Relaxed crystal structures

SrMgFe2 (I4/mmm), relaxed in r2SCAN:
{"group": "I4/mmm", "cell": {"a": 3.835, "c": 25.802}, "sites": [["Sr", "4e", 0, 0, 0.1837], ["Mg", "4e", 0, 0, 0.4182], ["Fe", "4c", 0, 0.5, 0], ["Fe", "4e", 0, 0, 0.0585]]}

SrMgFe2 (I4/mmm), relaxed in r2SCAN:
{"group": "I4/mmm", "cell": {"a": 4.073, "c": 232.863}, "sites": [["Fe", "2a", 0, 0, 0], ["Fe", "2b", 0, 0, 0.5], ["Fe", "8g", 0, 0.5, 0.0061], ["Fe", "8g", 0, 0.5, 0.0183], ["Fe", "8g", 0, 0.5, 0.0306], ["Fe", "8g", 0, 0.5, 0.0428], ["Fe", "8g", 0, 0.5, 0.055], ["Fe", "4e", 0, 0, 0.0122], ["Fe", "4e", 0, 0, 0.4878], ["Fe", "4e", 0, 0, 0.0244], ["Fe", "4e", 0, 0, 0.4755], ["Fe", "4e", 0, 0, 0.0367], ["Fe", "4e", 0, 0, 0.4634], ["Fe", "4e", 0, 0, 0.0489], ["Fe", "4e", 0, 0, 0.4511], ["Fe", "4e", 0, 0, 0.0605], ["Mg", "4e", 0, 0, 0.4369], ["Sr", "4e", 0, 0, 0.0741], ["Sr", "4e", 0, 0, 0.0928], ["Sr", "4e", 0, 0, 0.1116], ["Sr", "4e", 0, 0, 0.1303], ["Sr", "4e", 0, 0, 0.1491], ["Sr", "4e", 0, 0, 0.1679], ["Sr", "4e", 0, 0, 0.1867], ["Sr", "4e", 0, 0, 0.2055], ["Sr", "4e", 0, 0, 0.2242], ["Sr", "4e", 0, 0, 0.2429], ["Mg", "4e", 0, 0, 0.4165], ["Mg", "4e", 0, 0, 0.3978], ["Mg", "4e", 0, 0, 0.3791], ["Mg", "4e", 0, 0, 0.3603], ["Mg", "4e", 0, 0, 0.3415], ["Mg", "4e", 0, 0, 0.3227], ["Mg", "4e", 0, 0, 0.3039], ["Mg", "4e", 0, 0, 0.2852], ["Mg", "4e", 0, 0, 0.2664]]}

SrMgFe2 (I4/mmm), relaxed in r2SCAN:
{"group": "I4/mmm", "cell": {"a": 3.854, "c": 53.678}, "sites": [["Fe", "2a", 0, 0, 0], ["Fe", "2b", 0, 0, 0.5], ["Fe", "8g", 0, 0.5, 0.0297], ["Fe", "4e", 0, 0, 0.0563], ["Mg", "4e", 0, 0, 0.4307], ["Mg", "4e", 0, 0, 0.1075], ["Sr", "4e", 0, 0, 0.3461], ["Sr", "4e", 0, 0, 0.2182]]}

SrMgFe2 (Cmmm), relaxed in r2SCAN:
{"group": "Cmmm", "cell": {"a": 5.798, "b": 49.209, "c": 3.987}, "sites": [["Fe", "2a", 0, 0, 0], ["Fe", "2b", 0.5, 0, 0], ["Fe", "4h", 0.2441, 0, 0.5], ["Fe", "8p", 0.252, 0.0413, 0], ["Fe", "4j", 0, 0.0429, 0.5], ["Fe", "4j", 0, 0.461, 0.5], ["Mg", "4i", 0, 0.0889, 0], ["Sr", "4j", 0, 0.4017, 0.5], ["Mg", "4i", 0, 0.3383, 0], ["Sr", "4j", 0, 0.1549, 0.5], ["Mg", "4i", 0, 0.215, 0], ["Sr", "4j", 0, 0.2785, 0.5]]}

SrMgFe2 (Cmcm), relaxed in r2SCAN:
{"group": "Cmcm", "cell": {"a": 3.954, "b": 52.349, "c": 3.775}, "sites": [["Fe", "4c", 0, 0.0149, 0.25], ["Fe", "4c", 0, 0.4856, 0.25], ["Fe", "4c", 0, 0.9555, 0.25], ["Fe", "4c", 0, 0.5443, 0.25], ["Sr", "4c", 0, 0.0992, 0.25], ["Sr", "4c", 0, 0.1898, 0.25], ["Mg", "4c", 0, 0.3548, 0.25], ["Mg", "4c", 0, 0.2644, 0.25]]}

SrMgFe2 (I4/mmm), relaxed in r2SCAN:
{"group": "I4/mmm", "cell": {"a": 5.242, "c": 6.504}, "sites": [["Sr", "2a", 0, 0, 0], ["Mg", "2b", 0, 0, 0.5], ["Fe", "4d", 0, 0.5, 0.25]]}

SrMgFe2 (Immm), relaxed in r2SCAN:
{"group": "Immm", "cell": {"a": 5.889, "b": 3.938, "c": 53.265}, "sites": [["Fe", "2c", 0.5, 0.5, 0], ["Fe", "2d", 0.5, 0, 0.5], ["Fe", "4e", 0.2497, 0, 0], ["Fe", "4i", 0, 0, 0.037], ["Fe", "4j", 0.5, 0, 0.037], ["Fe", "8m", 0.2498, 0, 0.461], ["Mg", "8m", 0.2494, 0, 0.0808], ["Mg", "4j", 0.5, 0, 0.1313], ["Sr", "4j", 0.5, 0, 0.3643], ["Sr", "4i", 0, 0, 0.3114], ["Sr", "4i", 0, 0, 0.2294]]}

SrMgFe2 (P4/nmm), relaxed in r2SCAN:
{"group": "P4/nmm", "origin": 2, "cell": {"a": 4.058, "c": 70.408}, "sites": [["Sr", "2c", 0.25, 0.25, 0.0235], ["Sr", "2c", 0.25, 0.25, 0.0856], ["Sr", "2c", 0.25, 0.25, 0.148], ["Sr", "2c", 0.25, 0.25, 0.2104], ["Sr", "2c", 0.25, 0.25, 0.2726], ["Sr", "2c", 0.25, 0.25, 0.335], ["Mg", "2c", 0.25, 0.25, 0.6286], ["Mg", "2c", 0.25, 0.25, 0.6964], ["Mg", "2c", 0.25, 0.25, 0.7584], ["Mg", "2c", 0.25, 0.25, 0.8208], ["Mg", "2c", 0.25, 0.25, 0.8832], ["Mg", "2c", 0.25, 0.25, 0.9455], ["Fe", "2c", 0.25, 0.25, 0.3798], ["Fe", "2c", 0.25, 0.25, 0.4185], ["Fe", "2c", 0.25, 0.25, 0.4592], ["Fe", "2c", 0.25, 0.25, 0.5001], ["Fe", "2c", 0.25, 0.25, 0.5405], ["Fe", "2c", 0.25, 0.25, 0.5812], ["Fe", "4f", 0.75, 0.25, 0.3982], ["Fe", "4f", 0.75, 0.25, 0.4389], ["Fe", "4f", 0.75, 0.25, 0.4797]]}
